Relaxed crystal structures

GaSnBi (I4mm), relaxed in r2SCAN+rVV10:
{"group": "I4mm", "cell": {"a": 3.539, "c": 12.138}, "sites": [["Ga", "2a", 0, 0, 0], ["Sn", "2a", 0, 0, 0.3641], ["Bi", "2a", 0, 0, 0.6551]]}

AlSnBi (I4mm), relaxed in r2SCAN+rVV10:
{"group": "I4mm", "cell": {"a": 3.604, "c": 12.089}, "sites": [["Al", "2a", 0, 0, 0], ["Sn", "2a", 0, 0, 0.3744], ["Bi", "2a", 0, 0, 0.6395]]}

GaPbBi (I4mm), relaxed in r2SCAN+rVV10:
{"group": "I4mm", "cell": {"a": 3.589, "c": 12.447}, "sites": [["Ga", "2a", 0, 0, 0], ["Pb", "2a", 0, 0, 0.3514], ["Bi", "2a", 0, 0, 0.6425]]}

InSnBi (I4mm), relaxed in r2SCAN+rVV10:
{"group": "I4mm", "cell": {"a": 3.579, "c": 13.09}, "sites": [["In", "2a", 0, 0, 0], ["Sn", "2a", 0, 0, 0.344], ["Bi", "2a", 0, 0, 0.6727]]}

GaSnSb (I4mm), relaxed in r2SCAN+rVV10:
{"group": "I4mm", "cell": {"a": 3.589, "c": 11.536}, "sites": [["Ga", "2a", 0, 0, 0], ["Sn", "2a", 0, 0, 0.3576], ["Sb", "2a", 0, 0, 0.6264]]}

InBi (F-43m), relaxed in PBEsol:
{"group": "F-43m", "cell": {"a": 6.72}, "sites": [["In", "4a", 0, 0, 0], ["Bi", "4c", 0.25, 0.25, 0.25]]}
